Relaxed point defects in Ba11Sb4Te5 (Cc)

Each is one defect in a periodic cell, named by the atoms that it adds and removes. Nearby atoms may have rearranged, and its site needn't be the most stable one. Unless it was free, the lattice is the bulk crystal's, which may come from another functional.

One Te vacancy (Ba44Sb16Te19, charge +2), relaxed in r2SCAN+rVV10:
79
Lattice="0 -14.6546 0 12.8064 -7.3273 0.0795 0.1124 0 17.9587" pbc="T T T"
Sb 3.771 -10.067 0.712
Te 6.895 -6.615 0.848
Sb 2.054 -5.507 0.751
Ba 4.829 -13.568 1.039
Ba 11.241 -12.046 1.074
Ba 0.059 -14.616 1.355
Sb 7.926 -11.966 2.189
Te 6.328 -16.415 2.252
Te 11.202 -15.553 2.354
Ba 0.951 -10.966 2.547
Ba 2.756 -2.623 2.489
Ba 4.159 -7.253 2.802
Ba 9.178 -8.719 2.922
Sb 2.73 -13.66 3.818
Te 12.311 -10.082 3.819
Ba 7.221 -4.638 3.841
Te 10.695 -20.262 3.92
Ba 5.062 -10.845 3.852
Ba 0.629 -6.207 4.08
Ba 8.658 -14.463 4.338
Sb 2.061 -9.11 5.238
Sb 3.8 -4.551 5.197
Te 6.895 -8.072 5.331
Ba 4.813 -15.888 5.467
Ba 11.288 -17.246 5.581
Ba 0.073 -0.048 5.817
Sb 7.935 -17.235 6.543
Te 11.144 -13.783 6.878
Ba 2.594 -12.001 7.031
Ba 1.026 -3.655 7.073
Ba 4.2 -7.316 7.289
Ba 9.188 -5.898 7.364
Sb 2.739 -15.515 8.214
Te 12.239 -19.156 8.368
Ba 7.259 -9.879 8.393
Te 10.742 -9.016 8.381
Ba 5.255 -3.681 8.524
Ba 0.701 -8.374 8.571
Ba 8.826 -15.268 9.165
Sb 3.902 -10.147 9.603
Sb 2.146 -5.499 9.733
Te 6.973 -6.633 9.81
Ba 11.32 -12.053 10.027
Ba 4.841 -13.586 10.127
Ba 0.112 -14.607 10.349
Sb 8.003 -12.068 10.902
Te 6.357 -16.432 11.285
Te 11.356 -15.559 11.439
Ba 2.824 -2.626 11.546
Ba 1.079 -10.972 11.556
Ba 4.261 -7.341 11.795
Ba 9.262 -8.733 11.911
Sb 2.719 -13.729 12.763
Te 12.351 -10.111 12.791
Te 10.766 -20.288 12.875
Ba 7.272 -4.651 12.868
Ba 5.325 -10.995 13.003
Ba 0.766 -6.217 13.087
Ba 8.683 -14.304 13.457
Sb 2.214 -9.154 14.211
Sb 3.871 -4.588 14.184
Te 6.989 -8.078 14.306
Ba 4.911 -15.778 14.539
Ba 11.362 -17.283 14.571
Ba 0.133 -0.055 14.833
Sb 8.061 -17.339 15.537
Te 6.418 -12.912 15.75
Te 11.293 -13.762 15.849
Ba 2.864 -12.05 16.01
Ba 1.078 -3.677 16.042
Ba 4.297 -7.326 16.288
Ba 9.273 -5.94 16.381
Sb 2.736 -15.586 17.238
Te 12.396 -19.223 17.305
Ba 7.301 -10.031 17.364
Te 10.773 -9.036 17.397
Ba 0.767 -8.413 17.52
Ba 5.338 -3.698 17.46
Ba 8.696 -14.999 17.887

One Te vacancy (Ba44Sb16Te19, charge +1, atomic moments summing to 0.2 μB), relaxed in r2SCAN+rVV10:
79
Lattice="0 -14.6546 0 12.8064 -7.3273 0.0795 0.1124 0 17.9587" pbc="T T T"
Sb 3.777 -10.076 0.724
Te 6.889 -6.61 0.834
Sb 2.065 -5.505 0.763
Ba 4.814 -13.549 1.041
Ba 11.248 -12.049 1.076
Ba 0.059 -14.615 1.353
Sb 7.944 -11.961 2.134
Te 6.317 -16.391 2.267
Te 11.175 -15.53 2.388
Ba 2.765 -2.612 2.52
Ba 0.967 -10.964 2.559
Ba 4.172 -7.282 2.817
Ba 9.175 -8.714 2.905
Sb 2.677 -13.686 3.781
Te 12.302 -10.09 3.819
Te 10.697 -20.267 3.911
Ba 5.138 -10.921 3.948
Ba 7.205 -4.618 3.852
Ba 0.649 -6.214 4.084
Ba 8.601 -14.366 4.431
Sb 2.082 -9.119 5.245
Sb 3.815 -4.534 5.207
Te 6.9 -8.056 5.319
Ba 4.846 -15.767 5.523
Ba 11.287 -17.25 5.577
Ba 0.078 -0.047 5.829
Sb 7.962 -17.282 6.558
Te 11.184 -13.781 6.886
Ba 2.702 -12.021 7.02
Ba 1.03 -3.667 7.071
Ba 4.21 -7.316 7.299
Ba 9.195 -5.931 7.37
Sb 2.701 -15.55 8.228
Te 12.281 -19.183 8.336
Ba 7.208 -10.063 8.299
Te 10.725 -9.027 8.38
Ba 5.256 -3.686 8.506
Ba 0.717 -8.4 8.575
Ba 8.779 -15.191 9.105
Sb 3.867 -10.114 9.646
Sb 2.149 -5.506 9.733
Te 6.956 -6.634 9.805
Ba 4.864 -13.572 10.046
Ba 11.325 -12.05 10.038
Ba 0.11 -14.606 10.335
Sb 8.018 -12.041 10.966
Te 6.358 -16.421 11.268
Te 11.328 -15.553 11.416
Ba 2.826 -2.622 11.53
Ba 1.08 -10.974 11.554
Ba 4.254 -7.338 11.803
Ba 9.243 -8.733 11.872
Sb 2.732 -13.723 12.742
Te 12.353 -10.106 12.794
Te 10.76 -20.289 12.876
Ba 7.26 -4.646 12.856
Ba 5.309 -10.996 12.989
Ba 0.761 -6.219 13.082
Ba 8.678 -14.316 13.46
Sb 2.195 -9.149 14.224
Sb 3.868 -4.583 14.187
Te 6.978 -8.072 14.294
Ba 4.907 -15.777 14.526
Ba 11.357 -17.276 14.566
Ba 0.147 -0.051 14.82
Sb 8.054 -17.339 15.54
Te 6.407 -12.916 15.746
Te 11.295 -13.768 15.855
Ba 2.865 -12.041 16.009
Ba 1.083 -3.681 16.049
Ba 4.289 -7.328 16.295
Ba 9.272 -5.945 16.367
Sb 2.739 -15.585 17.231
Te 12.393 -19.221 17.301
Ba 7.286 -10.029 17.354
Te 10.782 -9.037 17.379
Ba 5.33 -3.689 17.471
Ba 0.761 -8.414 17.552
Ba 8.693 -14.992 17.91

One Sb vacancy (Ba44Sb15Te20, charge +3), relaxed in r2SCAN+rVV10:
79
Lattice="0 -14.6546 0 12.8064 -7.3273 0.0795 0.1124 0 17.9587" pbc="T T T"
Sb 3.827 -10.099 0.704
Te 6.897 -6.609 0.809
Sb 2.106 -5.513 0.787
Ba 4.86 -13.552 1.028
Ba 11.296 -12.026 1.032
Ba 0.065 -14.607 1.332
Sb 7.979 -11.905 2.028
Te 11.237 -15.505 2.393
Te 6.426 -16.352 2.465
Ba 1.042 -10.949 2.472
Ba 2.801 -2.628 2.52
Ba 9.207 -8.73 2.843
Ba 4.196 -7.372 2.793
Sb 2.626 -13.676 3.747
Ba 7.193 -4.781 3.676
Te 12.326 -10.094 3.824
Te 10.577 -20.191 4.022
Ba 5.228 -11.005 4.009
Ba 0.711 -6.2 4.066
Ba 8.686 -14.102 4.341
Sb 2.106 -9.15 5.241
Te 6.933 -8.114 5.295
Sb 3.977 -4.533 5.26
Ba 11.546 -17.18 5.509
Ba 4.654 -15.684 5.49
Ba 0.08 -14.678 5.812
Te 6.396 -13.092 6.784
Te 11.177 -13.904 6.883
Ba 0.981 -3.696 7.043
Ba 2.741 -12.038 7.056
Ba 4.247 -7.379 7.31
Ba 9.262 -6.303 7.339
Sb 2.596 -15.576 8.239
Te 12.192 -19.18 8.286
Ba 7.201 -10.113 8.353
Te 10.735 -9.135 8.376
Ba 4.92 -3.739 8.623
Ba 0.718 -8.423 8.651
Ba 8.625 -14.809 9.134
Sb 3.837 -10.095 9.678
Te 6.94 -6.557 9.73
Sb 2.128 -5.497 9.75
Ba 4.798 -13.563 10.038
Ba 11.365 -12.053 10.131
Ba 12.86 -21.921 10.433
Te 6.358 -16.426 11.144
Sb 8.023 -11.997 11.055
Te 11.252 -15.522 11.388
Ba 1.047 -10.976 11.574
Ba 2.753 -2.578 11.606
Ba 4.273 -7.327 11.824
Ba 9.223 -8.714 11.888
Sb 2.696 -13.721 12.752
Te 12.312 -10.098 12.84
Ba 7.281 -4.603 12.817
Te 10.75 -20.271 12.878
Ba 5.276 -10.998 13.003
Ba 0.746 -6.242 13.103
Ba 8.694 -14.283 13.523
Sb 2.183 -9.148 14.222
Sb 3.875 -4.57 14.181
Te 6.966 -8.02 14.268
Ba 4.919 -15.761 14.498
Ba 11.35 -17.259 14.561
Ba 0.129 -0.034 14.837
Sb 8.049 -17.318 15.532
Te 6.394 -12.921 15.753
Te 11.306 -13.762 15.872
Ba 2.857 -12.051 16.006
Ba 1.106 -3.677 16.055
Ba 4.285 -7.328 16.28
Ba 9.272 -5.922 16.33
Te 12.382 -19.204 17.31
Sb 2.771 -15.593 17.257
Ba 7.319 -10.012 17.254
Te 10.789 -9.014 17.371
Ba 0.78 -8.409 17.528
Ba 5.332 -3.652 17.453
Ba 8.723 -15.014 17.928

One Sb vacancy (Ba44Sb15Te20, charge +1), relaxed in r2SCAN+rVV10:
79
Lattice="0 -14.6546 0 12.8064 -7.3273 0.0795 0.1124 0 17.9587" pbc="T T T"
Sb 3.795 -10.085 0.712
Sb 2.091 -5.514 0.771
Te 6.912 -6.563 0.877
Ba 4.829 -13.546 1.038
Ba 11.274 -12.036 1.058
Ba 0.053 -14.606 1.348
Sb 7.971 -11.937 2.067
Te 6.361 -16.374 2.341
Te 11.207 -15.522 2.393
Ba 1.017 -10.962 2.544
Ba 2.788 -2.625 2.529
Ba 4.197 -7.336 2.822
Ba 9.188 -8.708 2.88
Sb 2.657 -13.706 3.759
Te 12.312 -10.091 3.815
Ba 7.226 -4.624 3.89
Te 10.658 -20.251 3.954
Ba 5.227 -10.983 4.011
Ba 0.689 -6.219 4.082
Ba 8.64 -14.217 4.415
Sb 3.86 -4.55 5.229
Sb 2.095 -9.142 5.253
Te 6.923 -8.069 5.317
Ba 4.792 -15.737 5.508
Ba 11.287 -17.232 5.564
Ba 0.091 -0.034 5.826
Te 6.353 -12.973 6.761
Te 11.203 -13.812 6.874
Ba 2.783 -12.032 7.033
Ba 1.013 -3.688 7.055
Ba 4.23 -7.348 7.319
Ba 9.231 -6.073 7.379
Sb 2.667 -15.591 8.24
Te 12.28 -19.199 8.305
Ba 7.214 -10.069 8.358
Te 10.723 -9.064 8.374
Ba 5.197 -3.682 8.503
Ba 0.711 -8.424 8.599
Ba 8.614 -15.037 8.928
Sb 3.834 -10.095 9.692
Sb 2.149 -5.508 9.734
Te 6.951 -6.606 9.793
Ba 4.849 -13.553 10.019
Ba 11.326 -12.063 10.066
Ba 0.096 -14.614 10.334
Sb 8.024 -12.004 11.035
Te 6.37 -16.411 11.215
Te 11.242 -15.543 11.351
Ba 2.801 -2.611 11.546
Ba 1.052 -10.975 11.558
Ba 4.262 -7.333 11.816
Ba 9.23 -8.727 11.875
Sb 2.712 -13.72 12.742
Te 12.34 -10.109 12.803
Ba 7.265 -4.623 12.837
Te 10.752 -20.282 12.876
Ba 5.29 -10.993 12.991
Ba 0.731 -6.24 13.064
Ba 8.67 -14.32 13.453
Sb 2.175 -9.142 14.227
Sb 3.873 -4.571 14.188
Te 6.978 -8.046 14.296
Ba 4.901 -15.769 14.512
Ba 11.349 -17.261 14.551
Ba 0.137 -0.05 14.819
Sb 8.05 -17.333 15.539
Te 6.402 -12.917 15.741
Te 11.293 -13.769 15.853
Ba 2.856 -12.041 16.007
Ba 1.094 -3.688 16.046
Ba 4.284 -7.324 16.296
Ba 9.265 -5.937 16.358
Sb 2.742 -15.586 17.237
Te 12.381 -19.208 17.301
Ba 7.29 -10.018 17.317
Te 10.781 -9.026 17.368
Ba 0.762 -8.415 17.547
Ba 5.339 -3.667 17.483
Ba 8.706 -14.994 17.922

One Sb vacancy (Ba44Sb15Te20, charge +2, atomic moments summing to 0.2 μB), relaxed in r2SCAN+rVV10:
79
Lattice="0 -14.6546 0 12.8064 -7.3273 0.0795 0.1124 0 17.9587" pbc="T T T"
Sb 3.813 -10.092 0.708
Sb 2.103 -5.513 0.776
Te 6.906 -6.574 0.856
Ba 4.847 -13.549 1.027
Ba 11.29 -12.032 1.046
Ba 0.062 -14.605 1.339
Sb 7.981 -11.929 2.047
Te 6.387 -16.365 2.392
Te 11.227 -15.518 2.395
Ba 1.032 -10.964 2.509
Ba 2.794 -2.626 2.522
Ba 4.194 -7.356 2.808
Ba 9.197 -8.722 2.862
Sb 2.652 -13.697 3.754
Te 12.322 -10.094 3.817
Ba 7.216 -4.693 3.8
Te 10.635 -20.228 3.97
Ba 5.229 -10.995 4.005
Ba 0.707 -6.212 4.073
Ba 8.663 -14.164 4.381
Sb 2.078 -9.156 5.25
Sb 3.902 -4.548 5.239
Te 6.918 -8.096 5.302
Ba 11.417 -17.21 5.542
Ba 4.727 -15.72 5.501
Ba 0.09 -0.031 5.816
Te 6.368 -13.027 6.771
Te 11.195 -13.849 6.884
Ba 2.758 -12.037 7.044
Ba 0.991 -3.693 7.049
Ba 4.226 -7.371 7.31
Ba 9.243 -6.166 7.356
Sb 2.634 -15.59 8.24
Te 12.241 -19.189 8.302
Ba 7.203 -10.089 8.357
Te 10.721 -9.088 8.373
Ba 0.719 -8.419 8.627
Ba 5.045 -3.726 8.558
Ba 8.613 -14.916 9.039
Sb 3.832 -10.093 9.684
Sb 2.152 -5.494 9.737
Te 6.94 -6.587 9.76
Ba 4.818 -13.558 10.031
Ba 11.347 -12.054 10.098
Ba 0.075 -14.603 10.343
Sb 8.023 -12.019 11.032
Te 6.352 -16.422 11.179
Te 11.247 -15.525 11.368
Ba 1.049 -10.974 11.567
Ba 2.774 -2.591 11.577
Ba 4.266 -7.326 11.82
Ba 9.222 -8.719 11.879
Sb 2.703 -13.717 12.75
Te 12.323 -10.105 12.824
Ba 7.271 -4.613 12.828
Te 10.749 -20.277 12.879
Ba 5.283 -10.996 12.993
Ba 0.743 -6.239 13.086
Ba 8.684 -14.297 13.494
Sb 2.182 -9.144 14.225
Sb 3.873 -4.569 14.185
Te 6.97 -8.034 14.281
Ba 4.91 -15.764 14.504
Ba 11.352 -17.26 14.557
Ba 0.133 -0.041 14.83
Sb 8.051 -17.323 15.534
Te 6.397 -12.917 15.748
Te 11.305 -13.769 15.864
Ba 2.859 -12.047 16.004
Ba 1.103 -3.68 16.053
Ba 4.288 -7.323 16.29
Ba 9.267 -5.927 16.347
Sb 2.758 -15.587 17.245
Te 12.385 -19.204 17.303
Ba 7.31 -10.016 17.292
Te 10.787 -9.019 17.371
Ba 0.78 -8.414 17.539
Ba 5.336 -3.656 17.469
Ba 8.718 -15.004 17.927

One Ba vacancy (Ba43Sb16Te20, charge -2), relaxed in r2SCAN+rVV10:
79
Lattice="0 -14.6546 0 12.8064 -7.3273 0.0795 0.1124 0 17.9587" pbc="T T T"
Sb 3.907 -10.085 0.636
Te 6.904 -6.583 0.821
Sb 2.074 -5.544 0.776
Ba 4.788 -13.541 1.061
Ba 11.258 -12.037 1.104
Ba 0.135 -14.18 1.468
Sb 7.931 -11.971 2.085
Te 6.307 -16.409 2.261
Te 11.078 -15.379 2.413
Ba 2.72 -2.58 2.525
Ba 4.196 -7.358 2.817
Ba 9.16 -8.773 2.905
Sb 2.698 -13.739 3.824
Ba 5.005 -11 3.919
Te 12.292 -10.105 3.854
Ba 7.177 -4.638 3.874
Te 10.547 -20.448 3.988
Ba 0.686 -6.233 4.096
Ba 8.587 -14.288 4.497
Ba 11.539 -17.415 5.215
Sb 2.148 -9.102 5.249
Sb 3.818 -4.551 5.21
Te 6.882 -8.093 5.322
Ba 4.865 -15.768 5.541
Ba 0.116 -0.064 5.833
Sb 8.094 -17.341 6.526
Te 6.321 -12.9 6.772
Te 11.233 -13.737 6.877
Ba 2.801 -12.018 6.99
Ba 1.046 -3.694 7.074
Ba 4.222 -7.317 7.307
Ba 9.232 -5.933 7.353
Te 12.345 -19.214 8.273
Sb 2.701 -15.606 8.275
Ba 7.223 -10.03 8.342
Te 10.72 -9.038 8.415
Ba 0.683 -8.439 8.511
Ba 5.326 -3.672 8.463
Ba 8.667 -15.001 8.914
Sb 3.847 -10.085 9.698
Te 6.962 -6.603 9.812
Sb 2.137 -5.525 9.754
Ba 4.881 -13.541 10.012
Ba 11.331 -12.06 10.06
Ba 0.123 -14.602 10.318
Sb 8.031 -11.97 11.064
Te 6.381 -16.389 11.245
Te 11.264 -15.523 11.35
Ba 1.068 -10.962 11.533
Ba 2.83 -2.629 11.512
Ba 4.253 -7.33 11.804
Ba 9.237 -8.706 11.855
Sb 2.717 -13.721 12.73
Te 10.745 -20.27 12.831
Te 12.352 -10.105 12.81
Ba 7.245 -4.615 12.847
Ba 5.296 -10.983 13.002
Ba 0.739 -6.245 13.1
Ba 8.687 -14.321 13.449
Sb 2.168 -9.158 14.215
Sb 3.86 -4.561 14.199
Te 6.97 -8.042 14.286
Ba 11.364 -17.215 14.538
Ba 4.881 -15.768 14.53
Ba 0.134 -0.034 14.831
Sb 8.043 -17.337 15.537
Te 6.428 -12.928 15.723
Te 11.351 -13.857 15.915
Ba 2.872 -12.021 16.011
Ba 1.077 -3.686 16.098
Ba 4.232 -7.359 16.32
Ba 9.257 -5.962 16.328
Te 12.337 -19.225 17.093
Sb 2.71 -15.558 17.242
Ba 7.32 -10.03 17.335
Te 10.84 -8.959 17.471
Ba 5.326 -3.693 17.492
Ba 8.673 -14.966 17.93
Ba 0.808 -8.703 17.953

One Ba vacancy (Ba43Sb16Te20, charge -1, atomic moments summing to 0.4 μB), relaxed in r2SCAN+rVV10:
79
Lattice="0 -14.6546 0 12.8064 -7.3273 0.0795 0.1124 0 17.9587" pbc="T T T"
Sb 3.882 -10.103 0.682
Te 6.882 -6.623 0.808
Sb 2.081 -5.551 0.775
Ba 4.842 -13.543 1.021
Ba 11.258 -12.036 1.098
Ba 0.108 -14.209 1.438
Sb 7.94 -11.97 2.08
Te 6.285 -16.402 2.27
Te 11.075 -15.381 2.41
Ba 2.71 -2.603 2.493
Ba 4.2 -7.334 2.834
Ba 9.165 -8.772 2.907
Sb 2.7 -13.664 3.811
Te 12.306 -10.094 3.849
Ba 7.183 -4.643 3.863
Te 10.554 -20.442 3.984
Ba 5.113 -10.956 3.98
Ba 0.674 -6.241 4.096
Ba 8.598 -14.279 4.501
Ba 11.522 -17.404 5.219
Sb 2.162 -9.13 5.224
Sb 3.805 -4.558 5.207
Te 6.883 -8.076 5.323
Ba 4.892 -15.773 5.518
Ba 0.085 -0.061 5.861
Sb 8.057 -17.331 6.517
Te 6.314 -12.904 6.767
Te 11.238 -13.747 6.878
Ba 2.812 -12.007 7.039
Ba 1.031 -3.701 7.08
Ba 4.22 -7.329 7.33
Ba 9.217 -5.919 7.366
Sb 2.701 -15.59 8.233
Te 12.342 -19.212 8.264
Ba 7.228 -10.03 8.345
Te 10.727 -9.039 8.41
Ba 0.678 -8.436 8.526
Ba 5.311 -3.671 8.471
Ba 8.668 -15.007 8.923
Sb 3.854 -10.078 9.708
Te 6.952 -6.615 9.812
Sb 2.139 -5.522 9.753
Ba 4.885 -13.543 10.011
Ba 11.33 -12.061 10.069
Ba 0.123 -14.601 10.322
Sb 8.031 -11.972 11.06
Te 6.376 -16.392 11.245
Te 11.267 -15.522 11.352
Ba 1.069 -10.96 11.539
Ba 2.83 -2.634 11.516
Ba 4.247 -7.327 11.815
Ba 9.236 -8.707 11.86
Sb 2.723 -13.717 12.73
Te 10.744 -20.273 12.83
Te 12.356 -10.107 12.808
Ba 7.255 -4.614 12.846
Ba 5.291 -10.987 12.993
Ba 0.741 -6.25 13.1
Ba 8.685 -14.324 13.449
Sb 2.174 -9.163 14.223
Sb 3.853 -4.572 14.201
Te 6.965 -8.045 14.292
Ba 11.357 -17.22 14.535
Ba 4.887 -15.772 14.529
Ba 0.133 -0.035 14.822
Sb 8.038 -17.336 15.54
Te 6.42 -12.923 15.723
Te 11.358 -13.851 15.925
Ba 2.87 -12.039 15.995
Ba 1.073 -3.684 16.093
Ba 4.22 -7.359 16.312
Ba 9.254 -5.955 16.326
Te 12.343 -19.226 17.093
Sb 2.715 -15.556 17.251
Ba 7.341 -10.035 17.322
Te 10.837 -8.958 17.472
Ba 5.323 -3.7 17.484
Ba 8.681 -14.976 17.926
Ba 0.783 -8.693 17.933

One interstitial Sb atom (Ba44Sb17Te20, charge +1), relaxed in r2SCAN+rVV10:
81
Lattice="0 -14.6546 0 12.8064 -7.3273 0.0795 0.1124 0 17.9587" pbc="T T T"
Sb 3.583 -10.162 0.792
Sb 2.109 -5.533 0.802
Sb 6.386 -9.724 0.92
Te 6.885 -6.201 0.911
Ba 4.786 -13.54 1.038
Ba 11.374 -12.039 1.209
Ba 0.141 -14.518 1.457
Sb 7.915 -12.018 1.842
Te 6.286 -16.321 2.331
Te 11.166 -15.456 2.434
Ba 2.755 -2.616 2.582
Ba 0.867 -10.947 2.708
Ba 9.076 -8.587 2.784
Ba 4.28 -7.32 2.886
Sb 2.667 -13.652 3.814
Te 12.253 -10.049 3.866
Ba 7.192 -4.537 3.933
Te 10.671 -20.217 3.95
Ba 5.217 -10.921 4.091
Ba 0.715 -6.224 4.147
Ba 8.551 -14.293 4.486
Sb 3.798 -4.564 5.249
Sb 2.106 -9.128 5.309
Te 6.957 -8.012 5.385
Ba 4.806 -15.746 5.575
Ba 11.253 -17.204 5.664
Ba 0.062 -0.017 5.873
Sb 7.976 -17.262 6.618
Te 6.334 -12.893 6.784
Te 11.204 -13.736 6.906
Ba 2.775 -12.032 7.07
Ba 0.996 -3.674 7.106
Ba 4.225 -7.316 7.368
Ba 9.192 -5.915 7.397
Sb 2.661 -15.585 8.285
Te 12.304 -19.203 8.353
Ba 7.222 -10.027 8.394
Te 10.716 -9.03 8.409
Ba 5.246 -3.673 8.508
Ba 0.69 -8.404 8.615
Ba 8.627 -14.948 8.991
Sb 3.829 -10.08 9.724
Te 6.929 -6.588 9.82
Sb 2.112 -5.512 9.787
Ba 4.854 -13.554 10.039
Ba 11.305 -12.049 10.107
Ba 0.107 -14.597 10.353
Sb 8.022 -11.938 11.158
Te 6.337 -16.417 11.252
Te 11.244 -15.535 11.397
Ba 1.043 -10.952 11.577
Ba 2.789 -2.648 11.555
Ba 9.246 -8.636 11.759
Ba 4.246 -7.326 11.843
Sb 2.693 -13.725 12.746
Ba 7.271 -4.651 12.834
Te 10.76 -20.252 12.899
Te 12.299 -10.093 12.87
Ba 5.236 -10.993 12.989
Ba 0.704 -6.227 13.11
Ba 8.558 -14.473 13.39
Sb 3.89 -4.656 14.222
Sb 2.163 -9.119 14.295
Te 7.093 -8.118 14.291
Ba 4.815 -15.876 14.481
Ba 11.33 -17.277 14.571
Ba 0.117 -0.037 14.837
Sb 8.037 -17.378 15.514
Te 6.249 -13.094 15.708
Te 11.139 -13.596 15.885
Ba 2.808 -12.093 15.953
Ba 8.542 -10.751 16.146
Ba 1.137 -3.693 16.085
Ba 4.486 -7.455 16.372
Ba 9.262 -5.928 16.411
Sb 2.721 -15.569 17.246
Te 12.391 -19.143 17.364
Te 10.996 -8.947 17.499
Ba 0.706 -8.323 17.533
Ba 5.271 -3.598 17.48
Ba 8.69 -15.144 17.938

One interstitial Sb atom (Ba44Sb17Te20, charge +3), relaxed in r2SCAN+rVV10:
81
Lattice="0 -14.6546 0 12.8064 -7.3273 0.0795 0.1124 0 17.9587" pbc="T T T"
Sb 3.849 -10.047 0.784
Te 7.037 -6.587 0.76
Sb 2.108 -5.519 0.882
Ba 4.82 -13.516 1.133
Ba 11.282 -12.002 1.152
Ba 0.065 -14.628 1.421
Ba 9.201 -18.469 1.47
Sb 7.969 -11.932 2.139
Te 11.094 -15.586 2.386
Te 6.354 -16.507 2.461
Ba 1.116 -10.937 2.629
Ba 2.768 -2.573 2.583
Ba 4.424 -7.209 2.9
Ba 9.171 -8.653 2.956
Sb 2.675 -13.694 3.823
Te 10.785 -20.253 3.915
Te 12.33 -10.092 3.905
Ba 5.224 -10.955 4.094
Ba 0.642 -6.273 4.077
Ba 8.598 -14.217 4.53
Sb 6.53 -4.174 4.481
Sb 2.135 -9.061 5.306
Te 6.91 -8.13 5.416
Sb 3.87 -4.497 5.379
Ba 11.358 -17.25 5.641
Ba 4.748 -15.618 5.676
Ba 0.102 -14.665 5.918
Sb 7.849 -17.376 6.515
Te 11.187 -13.822 6.916
Te 6.34 -12.917 6.857
Ba 2.756 -11.989 7.11
Ba 9.123 -6.052 7.245
Ba 0.91 -3.633 7.161
Ba 4.263 -7.398 7.471
Te 12.229 -19.2 8.342
Sb 2.636 -15.575 8.327
Ba 7.243 -10.047 8.422
Te 10.72 -9.066 8.408
Ba 0.684 -8.402 8.667
Ba 5.19 -3.674 8.699
Ba 8.582 -14.962 9.028
Sb 3.817 -10.079 9.763
Sb 2.14 -5.48 9.761
Te 6.979 -6.558 9.856
Ba 4.824 -13.538 10.102
Ba 11.3 -12.064 10.143
Ba 12.858 -21.917 10.459
Sb 8.01 -12.005 11.101
Te 6.377 -16.367 11.357
Te 11.221 -15.536 11.427
Ba 1.022 -10.971 11.623
Ba 2.773 -2.587 11.616
Ba 9.219 -8.713 11.866
Ba 4.254 -7.31 11.863
Sb 2.698 -13.718 12.827
Te 10.757 -20.259 12.91
Te 12.317 -10.095 12.866
Ba 7.267 -4.58 12.934
Ba 5.237 -10.998 13.028
Ba 0.723 -6.232 13.109
Ba 8.667 -14.29 13.49
Sb 3.872 -4.568 14.245
Sb 2.132 -9.143 14.309
Te 6.932 -8.101 14.271
Ba 11.329 -17.245 14.635
Ba 4.904 -15.764 14.593
Ba 0.159 -0.063 14.859
Te 6.357 -12.89 15.783
Sb 8.111 -17.421 15.852
Te 11.297 -13.733 15.916
Ba 2.802 -12.021 16.111
Ba 9.253 -6.231 16.087
Ba 1.083 -3.694 16.117
Ba 4.29 -7.353 16.332
Sb 2.763 -15.583 17.318
Te 12.254 -19.215 17.429
Ba 7.31 -10.017 17.364
Te 10.82 -9.072 17.427
Ba 5.236 -3.738 17.502
Ba 0.777 -8.395 17.609
Ba 8.601 -14.673 17.832

One interstitial Sb atom (Ba44Sb17Te20, charge -1), relaxed in r2SCAN+rVV10:
81
Lattice="0 -14.6546 0 12.8064 -7.3273 0.0795 0.1124 0 17.9587" pbc="T T T"
Sb 3.835 -10.095 0.704
Te 6.863 -6.601 0.808
Sb 2.071 -5.532 0.773
Ba 4.761 -13.602 1.017
Ba 11.263 -11.972 1.231
Ba 0.137 -14.575 1.378
Sb 7.849 -12.224 1.794
Te 6.301 -16.474 2.214
Te 11.223 -15.646 2.371
Ba 2.864 -2.657 2.51
Ba 1.088 -10.937 2.603
Ba 9.264 -8.455 2.843
Ba 4.156 -7.347 2.874
Sb 2.757 -13.656 3.783
Te 10.767 -20.176 3.924
Te 12.568 -9.881 3.851
Ba 7.196 -4.635 3.884
Ba 5.55 -11.022 4.026
Sb 9.402 -11.511 4.052
Ba 0.486 -6.173 4.093
Ba 8.515 -14.616 4.401
Sb 3.793 -4.588 5.221
Sb 2.091 -9.081 5.271
Te 6.937 -7.953 5.31
Ba 11.317 -17.235 5.64
Ba 4.803 -15.812 5.552
Ba 0.165 -14.606 5.863
Sb 7.988 -17.416 6.619
Te 6.314 -13.039 6.817
Te 11.219 -13.842 6.969
Ba 2.867 -11.988 6.991
Ba 1.021 -3.678 7.059
Ba 4.243 -7.334 7.317
Ba 9.246 -5.96 7.386
Ba 7.341 -10.114 8.235
Sb 2.683 -15.601 8.271
Te 12.374 -19.21 8.352
Te 10.767 -9.049 8.396
Ba 5.262 -3.714 8.51
Ba 0.732 -8.422 8.617
Ba 8.632 -15.024 8.95
Sb 3.892 -10.094 9.693
Te 6.976 -6.654 9.801
Sb 2.158 -5.514 9.757
Ba 4.87 -13.561 10.022
Ba 11.338 -12.084 10.062
Ba 0.125 -14.621 10.344
Sb 8.039 -11.977 11.05
Te 6.361 -16.408 11.263
Te 11.257 -15.562 11.382
Ba 1.097 -10.977 11.537
Ba 2.821 -2.628 11.531
Ba 9.237 -8.729 11.842
Ba 4.271 -7.337 11.804
Sb 2.72 -13.72 12.753
Te 12.35 -10.11 12.81
Ba 7.259 -4.649 12.812
Te 10.757 -20.298 12.871
Ba 5.31 -10.995 12.984
Ba 0.734 -6.252 13.069
Ba 8.668 -14.334 13.439
Sb 2.183 -9.153 14.222
Sb 3.857 -4.589 14.187
Te 6.981 -8.047 14.281
Ba 11.365 -17.28 14.532
Ba 4.901 -15.782 14.511
Ba 0.146 -0.054 14.826
Sb 8.047 -17.383 15.497
Te 6.411 -12.934 15.74
Te 11.302 -13.794 15.865
Ba 2.869 -12.034 16.007
Ba 1.032 -3.731 16.066
Ba 4.273 -7.343 16.305
Ba 9.274 -5.942 16.353
Sb 2.717 -15.621 17.19
Te 12.394 -19.214 17.284
Ba 7.304 -10.001 17.271
Te 10.791 -9.01 17.398
Ba 5.304 -3.717 17.43
Ba 0.765 -8.428 17.569
Ba 8.776 -15.132 17.907
